Relaxed crystal structures

MoAl2 (Cmcm), relaxed in r2SCAN:
{"group": "Cmcm", "cell": {"a": 3.686, "b": 13.293, "c": 3.678}, "sites": [["Mo", "4c", 0, 0.0964, 0.25], ["Al", "4c", 0, 0.4294, 0.25], ["Al", "4c", 0, 0.7477, 0.25]]}

W2Mo (Fmmm), relaxed in r2SCAN:
{"group": "Fmmm", "cell": {"a": 3.162, "b": 4.474, "c": 13.418}, "sites": [["W", "8i", 0, 0, 0.3335], ["Mo", "4a", 0, 0, 0]]}

MoRu2 (C2/m), relaxed in r2SCAN:
{"group": "C2/m", "cell": {"a": 9.966, "b": 2.728, "c": 6.459, "beta": 104.04}, "sites": [["Mo", "4i", 0.0326, 0, 0.2999], ["Ru", "4i", 0.3037, 0, 0.3636], ["Ru", "4i", 0.3572, 0, 0.975]]}

MoRu2 (Cmcm), relaxed in r2SCAN:
{"group": "Cmcm", "cell": {"a": 8.265, "b": 4.747, "c": 4.339}, "sites": [["Mo", "4c", 0, 0.3239, 0.25], ["Ru", "8g", 0.3311, 0.3322, 0.25]]}
